Relaxed structures: Fm-3m Na2O(111) on I4/mmm Bi2O2Se(101)

4 cells of Na2O(111) on 2 of Bi2O2Se(101), with [10-1] along [010]; the film is strained by +0.6% and −4.1% in the plane and +1.5% along its normal. The learned potential PET-MAD placed the film on the substrate, for up to three pairs of terminations. DFT then relaxed up to 6 Å on each side of the interface, with the rest of the substrate held and the rest of the film rigid, and the same atoms of each slab alone.

The interface (24 Bi, 48 Na, 48 O and 12 Se atoms), relaxed in r2SCAN+rVV10:
132
Lattice="3.8845 0 0 0 12.8263 0 0 0 53.76" pbc="T T F"
Bi 3.869 1.358 6.644
Bi 1.927 7.771 6.644
O 1.941 2.593 6.82
O 3.883 9.007 6.82
Se 0.006 5.836 7.744
Se 1.948 12.25 7.744
O 3.884 2.232 8.623
O 1.942 8.645 8.623
Bi 1.94 3.426 8.832
Bi 3.882 9.839 8.832
Bi 3.884 0.46 10.218
Bi 1.941 6.873 10.218
O 1.942 1.754 10.503
O 0 8.167 10.503
Se 0 4.706 11.424
Se 1.942 11.119 11.424
O 0 1.205 12.349
O 1.942 7.618 12.349
Bi 1.942 2.407 12.731
Bi 0 8.82 12.731
Bi 1.942 5.828 13.819
Bi 0 12.241 13.819
O 1.942 0.617 14.2
O 0 7.03 14.2
Se 0 3.529 15.126
Se 1.942 9.942 15.126
O 0 0.029 16.051
O 1.942 6.442 16.051
Bi 1.942 1.231 16.433
Bi 0 7.644 16.433
Bi 1.942 4.652 17.521
Bi 0 11.065 17.521
O 0 5.854 17.902
O 1.942 12.267 17.902
Se 0 2.353 18.828
Se 1.942 8.766 18.828
O 1.942 5.265 19.754
O 0 11.678 19.754
Bi 1.942 0.054 20.136
Bi 0 6.467 20.136
Bi 1.942 3.475 21.223
Bi 0 9.888 21.223
O 0 4.677 21.605
O 1.942 11.09 21.605
Se 0.001 1.124 22.471
Se 1.942 7.613 22.537
O 1.943 4.183 23.396
O 0 10.524 23.472
Bi 0.001 5.323 23.721
Bi 1.941 11.789 23.772
Bi 3.883 8.86 24.971
Bi 1.949 2.25 25.165
O 0.004 3.64 25.317
O 1.941 9.943 25.291
Se 0.002 0.205 26.158
Se 1.946 6.398 26.601
O 3.882 9.601 27.116
O 1.944 2.977 27.219
Bi 0.02 4.385 27.298
Bi 1.938 10.638 27.559
Na 1.949 0.858 28.471
Na 3.883 8.13 28.767
O 1.935 9.735 29.489
Na 1.941 5.654 29.646
Na 3.873 2.618 29.712
O 3.869 0.454 30.151
Na 3.875 11.056 30.273
O 3.88 6.698 30.432
O 1.932 3.543 30.497
Na 1.936 7.899 31.006
Na 1.927 1.274 31.142
Na 3.877 4.617 31.295
Na 3.87 0.259 32.604
Na 3.875 6.821 32.717
Na 1.93 10.078 32.714
Na 1.932 3.529 32.793
O 1.929 1.363 33.512
O 1.931 7.905 33.476
O 3.872 11.028 33.501
O 3.874 4.634 33.597
Na 3.873 2.423 34.324
Na 1.931 5.715 34.329
Na 3.873 8.907 34.32
Na 1.929 12.107 34.354
Na 1.93 1.454 35.923
Na 3.872 4.661 35.923
Na 1.93 7.867 35.923
Na 3.872 11.074 35.923
O 3.872 2.515 36.733
O 1.929 5.721 36.733
O 3.872 8.928 36.733
O 1.929 12.135 36.733
Na 3.872 0.365 37.539
Na 1.93 3.571 37.539
Na 3.872 6.778 37.539
Na 1.93 9.985 37.539
Na 3.872 2.523 39.123
Na 1.93 5.73 39.123
Na 3.872 8.936 39.123
Na 1.93 12.143 39.123
O 3.872 0.377 39.932
O 1.929 3.584 39.932
O 3.872 6.79 39.932
O 1.929 9.997 39.932
Na 1.93 1.434 40.738
Na 3.872 4.64 40.738
Na 1.93 7.847 40.738
Na 3.872 11.053 40.738
Na 3.872 0.385 42.322
Na 1.93 3.592 42.322
Na 3.872 6.799 42.322
Na 1.93 10.005 42.322
O 1.934 1.449 43.124
O 3.876 4.656 43.124
O 1.934 7.863 43.124
O 3.876 11.069 43.124
Na 3.871 2.509 43.926
Na 1.929 5.716 43.926
Na 3.871 8.922 43.926
Na 1.929 12.129 43.926
Na 1.932 1.487 45.503
Na 3.875 4.694 45.503
Na 1.932 7.9 45.503
Na 3.875 11.107 45.503
O 3.874 2.546 46.322
O 1.932 5.753 46.322
O 3.874 8.96 46.322
O 1.932 12.166 46.322
Na 3.872 0.409 47.169
Na 1.93 3.616 47.169
Na 3.872 6.822 47.169
Na 1.93 10.029 47.169

The strained slab of Fm-3m Na2O(111) alone (48 Na and 24 O atoms), relaxed in r2SCAN+rVV10:
72
Lattice="3.8845 0 0 0 12.8263 0 0 0 30.72" pbc="T T F"
Na 3.87 2.47 6.515
Na 1.927 5.677 6.515
Na 3.87 8.884 6.515
Na 1.928 12.089 6.514
O 3.87 0.334 7.354
O 1.928 3.54 7.354
O 3.87 6.747 7.354
O 1.928 9.954 7.354
Na 1.928 1.39 8.161
Na 3.87 4.597 8.161
Na 1.927 7.803 8.161
Na 3.87 11.011 8.162
Na 3.869 0.368 9.745
Na 1.926 3.574 9.745
Na 3.869 6.781 9.745
Na 1.927 9.987 9.745
O 1.926 1.426 10.56
O 3.869 4.633 10.559
O 1.926 7.839 10.56
O 3.869 11.045 10.56
Na 3.868 2.484 11.37
Na 1.926 5.69 11.37
Na 3.868 8.897 11.371
Na 1.926 12.104 11.37
Na 1.925 1.461 12.95
Na 3.867 4.668 12.95
Na 1.925 7.875 12.95
Na 3.867 11.081 12.95
O 3.867 2.522 13.76
O 1.925 5.729 13.76
O 3.867 8.935 13.76
O 1.925 12.142 13.76
Na 3.867 0.372 14.566
Na 1.925 3.578 14.566
Na 3.867 6.785 14.566
Na 1.925 9.992 14.566
Na 3.867 2.53 16.15
Na 1.925 5.737 16.15
Na 3.867 8.943 16.15
Na 1.925 12.15 16.15
O 3.867 0.384 16.959
O 1.925 3.591 16.959
O 3.867 6.797 16.959
O 1.925 10.004 16.959
Na 1.925 1.441 17.765
Na 3.867 4.647 17.765
Na 1.925 7.854 17.765
Na 3.867 11.06 17.765
Na 3.867 0.392 19.349
Na 1.925 3.599 19.349
Na 3.867 6.806 19.349
Na 1.925 10.012 19.349
O 1.929 1.456 20.151
O 3.871 4.663 20.151
O 1.929 7.87 20.151
O 3.871 11.076 20.151
Na 3.866 2.516 20.953
Na 1.924 5.723 20.953
Na 3.866 8.929 20.953
Na 1.924 12.136 20.953
Na 1.928 1.494 22.53
Na 3.87 4.7 22.53
Na 1.928 7.907 22.53
Na 3.87 11.114 22.53
O 3.869 2.553 23.349
O 1.927 5.76 23.349
O 3.869 8.967 23.349
O 1.927 12.173 23.349
Na 3.868 0.416 24.196
Na 1.925 3.623 24.196
Na 3.868 6.829 24.196
Na 1.925 10.036 24.196
